Relaxed crystal structures

NaTaSiO5 (C2/c), relaxed in r2SCAN:
{"group": "C2/c", "cell": {"a": 6.796, "b": 8.653, "c": 7.349, "beta": 115.52}, "sites": [["Na", "4e", 0, 0.3304, 0.25], ["Ta", "4a", 0, 0, 0], ["Si", "4e", 0, 0.6794, 0.25], ["O", "4e", 0, 0.0715, 0.25], ["O", "8f", 0.089, 0.2114, 0.6197], ["O", "8f", 0.1908, 0.4356, 0.8994]]}

LiTaSiO5 (P21/c), relaxed in r2SCAN:
{"group": "P2_1/c", "cell": {"a": 7.446, "b": 7.885, "c": 7.471, "beta": 119.45}, "sites": [["Li", "4e", 0.2509, 0.5672, 0.3082], ["Ta", "4e", 0.2484, 0.2605, 0.0083], ["Si", "4e", 0.2495, 0.89, 0.241], ["O", "4e", 0.2511, 0.3281, 0.2526], ["O", "4e", 0.258, 0.492, 0.5671], ["O", "4e", 0.2357, 0.4881, 0.9092], ["O", "4e", 0.4446, 0.7385, 0.8525], ["O", "4e", 0.0573, 0.7425, 0.6466]]}

LiGeTaO5 (P21/c), relaxed in r2SCAN:
{"group": "P2_1/c", "cell": {"a": 7.611, "b": 8.067, "c": 7.536, "beta": 119.79}, "sites": [["Li", "4e", 0.2499, 0.5585, 0.2949], ["Ta", "4e", 0.2494, 0.2589, 0.0075], ["Ge", "4e", 0.2498, 0.8874, 0.2416], ["O", "4e", 0.2513, 0.3191, 0.252], ["O", "4e", 0.2457, 0.489, 0.5497], ["O", "4e", 0.2514, 0.4872, 0.9311], ["O", "4e", 0.449, 0.7549, 0.8486], ["O", "4e", 0.0516, 0.7556, 0.6521]]}

LiGeNbO5 (Pnma), relaxed in r2SCAN:
{"group": "Pnma", "cell": {"a": 7.768, "b": 6.714, "c": 7.519}, "sites": [["Li", "4b", 0, 0, 0.5], ["Nb", "4c", 0.1618, 0.25, 0.2271], ["Ge", "4c", 0.8695, 0.25, 0.867], ["O", "4c", 0.6848, 0.25, -0.0003], ["O", "4c", 0.056, 0.25, -0.0009], ["O", "8d", 0.1245, 0.5399, 0.268], ["O", "4c", 0.3853, 0.25, 0.1632]]}

LiTaSiO5 (Pnma), relaxed in r2SCAN:
{"group": "Pnma", "cell": {"a": 7.583, "b": 6.55, "c": 7.388}, "sites": [["Li", "4b", 0, 0, 0.5], ["Ta", "4c", 0.1586, 0.25, 0.2262], ["Si", "4c", 0.8719, 0.25, 0.8692], ["O", "4c", 0.6993, 0.25, 1.0007], ["O", "4c", 0.0495, 0.25, 0.9937], ["O", "8d", 0.1272, 0.5483, 0.2578], ["O", "4c", 0.3922, 0.25, 0.1582]]}

LiNbSiO5 (P21/c), relaxed in r2SCAN:
{"group": "P2_1/c", "cell": {"a": 7.472, "b": 7.848, "c": 7.585, "beta": 119.9}, "sites": [["Li", "4e", 0.2516, 0.5693, 0.3198], ["Nb", "4e", 0.2481, 0.2655, 0.0206], ["Si", "4e", 0.2497, 0.8908, 0.2416], ["O", "4e", 0.2513, 0.3322, 0.2522], ["O", "4e", 0.2577, 0.4911, 0.5699], ["O", "4e", 0.2363, 0.4871, 0.908], ["O", "4e", 0.4448, 0.7388, 0.8537], ["O", "4e", 0.0572, 0.7422, 0.6485]]}

KGeTaO5 (Pna21), relaxed in r2SCAN:
{"group": "Pna2_1", "cell": {"a": 13.435, "b": 6.677, "c": 11.048}, "sites": [["K", "4a", 0.372, 0.7721, 0.688], ["K", "4a", 0.1107, 0.71, 0.9274], ["Ta", "4a", 0.3838, 0.5031, 0.9844], ["Ta", "4a", 0.2446, 0.2595, 0.737], ["Ge", "4a", 0.4963, 0.3234, 0.7321], ["Ge", "4a", 0.1826, 0.5049, 0.481], ["O", "4a", 0.4854, 0.4949, 0.8494], ["O", "4a", 0.5049, 0.4637, 0.5983], ["O", "4a", 0.389, 0.1785, 0.714], ["O", "4a", 0.602, 0.1746, 0.7527], ["O", "4a", 0.2188, 0.9574, 0.3562], ["O", "4a", 0.2142, 0.0598, 0.6058], ["O", "4a", 0.109, 0.2992, 0.4449], ["O", "4a", 0.1087, 0.7134, 0.5096], ["O", "4a", 0.2632, 0.5413, 0.3576], ["O", "4a", 0.2601, 0.4613, 0.6053]]}

NaGeTaO5 (C2/c), relaxed in B3LYP:
{"group": "C2/c", "cell": {"a": 7.143, "b": 8.893, "c": 7.512, "beta": 115.93}, "sites": [["Na", "4e", 0, 0.3213, 0.25], ["Ta", "4a", 0, 0, 0], ["Ge", "4e", 0, 0.674, 0.25], ["O", "4e", 0, 0.0613, 0.25], ["O", "8f", 0.073, 0.2128, 0.5986], ["O", "8f", 0.199, 0.45, 0.8945]]}

KNbSiO5 (P21/c), relaxed in r2SCAN:
{"group": "P2_1/c", "cell": {"a": 6.93, "b": 9.014, "c": 7.477, "beta": 116.06}, "sites": [["K", "4e", 0.2488, 0.5821, 0.2639], ["Nb", "4e", 0.2482, 0.2541, 0.0136], ["Si", "4e", 0.251, 0.9379, 0.2521], ["O", "4e", 0.2449, 0.3083, 0.2501], ["O", "4e", 0.3319, 0.4539, 0.6211], ["O", "4e", 0.1709, 0.4571, 0.8866], ["O", "4e", 0.4489, 0.6723, 0.8913], ["O", "4e", 0.0545, 0.6715, 0.6081]]}

KTaSiO5 (C2/c), relaxed in r2SCAN:
{"group": "C2/c", "cell": {"a": 6.93, "b": 9.006, "c": 7.434, "beta": 116.04}, "sites": [["K", "4e", 0, 0.3317, 0.25], ["Ta", "4a", 0, 0, 0], ["Si", "4e", 0, 0.6873, 0.25], ["O", "4e", 0, 0.0585, 0.25], ["O", "8f", 0.0804, 0.2056, 0.6167], ["O", "8f", 0.1973, 0.4224, 0.8922]]}

KTaSiO5 (P-1), no spin, relaxed in r2SCAN:
{"group": "P-1", "cell": {"a": 5.724, "b": 7.521, "c": 5.519, "alpha": 69.21, "beta": 104.62, "gamma": 76.44}, "sites": [["K", "2i", 0.4854, 0.1865, 0.6621], ["Ta", "1b", 0, 0, 0.5], ["Ta", "1e", 0.5, 0.5, 0], ["Si", "2i", 0.0292, 0.2937, 0.8929], ["O", "2i", 0.065, 0.1412, 0.7434], ["O", "2i", 0.1381, 0.1557, 0.2325], ["O", "2i", 0.2106, 0.428, 0.821], ["O", "2i", 0.2778, 0.5724, 0.2077], ["O", "2i", 0.3386, 0.7854, 0.724]]}

KGeTaO5 (P-1), relaxed in r2SCAN:
{"group": "P-1", "cell": {"a": 5.853, "b": 7.716, "c": 5.665, "alpha": 69.95, "beta": 105.28, "gamma": 75.32}, "sites": [["K", "2i", 0.4746, 0.2004, 0.6421], ["Ta", "1b", 0, 0, 0.5], ["Ta", "1e", 0.5, 0.5, 0], ["Ge", "2i", 0.0365, 0.284, 0.906], ["O", "2i", 0.0888, 0.1194, 0.7567], ["O", "2i", 0.1566, 0.1406, 0.2612], ["O", "2i", 0.2193, 0.4269, 0.8262], ["O", "2i", 0.2907, 0.574, 0.2073], ["O", "2i", 0.3263, 0.7743, 0.7172]]}

KGeNbO5 (P-1), relaxed in r2SCAN:
{"group": "P-1", "cell": {"a": 7.004, "b": 9.161, "c": 7.526, "alpha": 85.36, "beta": 115.74, "gamma": 91.81}, "sites": [["K", "2i", 0.2584, 0.5813, 0.2124], ["K", "2i", 0.2414, 0.9139, 0.8067], ["Nb", "2i", 0.2463, 0.2527, 0.0158], ["Nb", "2i", 0.2493, 0.2441, 0.5186], ["Ge", "2i", 0.2563, 0.9349, 0.2853], ["Ge", "2i", 0.246, 0.5635, 0.7202], ["O", "2i", 0.2005, 0.3027, 0.2259], ["O", "2i", 0.2929, 0.1923, 0.7747], ["O", "2i", 0.3231, 0.4558, 0.5793], ["O", "2i", 0.3499, 0.0524, 0.1431], ["O", "2i", 0.1521, 0.4479, 0.8629], ["O", "2i", 0.1761, 0.0401, 0.4262], ["O", "2i", 0.4597, 0.6661, 0.8802], ["O", "2i", 0.4525, 0.8042, 0.4269], ["O", "2i", 0.0517, 0.695, 0.5756], ["O", "2i", 0.0436, 0.8341, 0.1207]]}

KGeTaO5 (Pnna), relaxed in r2SCAN:
{"group": "Pnna", "cell": {"a": 13.43, "b": 11.015, "c": 6.68}, "sites": [["K", "8e", 0.1345, 0.8815, 0.538], ["Ta", "4d", 0.1342, 0.25, 0.25], ["Ta", "4a", 0, 0, 0], ["Ge", "4c", 0.25, 0, 0.0692], ["Ge", "4d", 0.5684, 0.25, 0.25], ["O", "8e", 0.2408, 0.1258, 0.2258], ["O", "8e", 0.1434, 0.9819, 0.9222], ["O", "8e", 0.0338, 0.1254, 0.1979], ["O", "8e", 0.8579, 0.716, 0.043], ["O", "8e", 0.0119, 0.8733, 0.2094]]}

KGeTaO5 (P21/c), relaxed in r2SCAN:
{"group": "P2_1/n", "cell": {"a": 13.434, "b": 11.005, "c": 6.665, "beta": 90.94}, "sites": [["K", "4e", 0.1395, 0.9388, 0.5173], ["K", "4e", 0.3669, 0.1776, 0.548], ["Ta", "4e", 0.134, 0.2455, 0.2605], ["Ta", "2a", 0, 0, 0], ["Ta", "2b", 0.5, 0, 0], ["Ge", "4e", 0.2509, 0.0008, 0.07], ["Ge", "4e", 0.568, 0.2495, 0.2581], ["O", "4e", 0.2375, 0.1129, 0.2521], ["O", "4e", 0.2562, 0.8627, 0.1994], ["O", "4e", 0.1427, 0.9888, 0.9205], ["O", "4e", 0.3561, 0.0263, 0.9269], ["O", "4e", 0.032, 0.1199, 0.2098], ["O", "4e", 0.4639, 0.8699, 0.1878], ["O", "4e", 0.8569, 0.7241, 0.0295], ["O", "4e", 0.6403, 0.2926, 0.0567], ["O", "4e", 0.0178, 0.8668, 0.198], ["O", "4e", 0.4938, 0.1209, 0.2192]]}
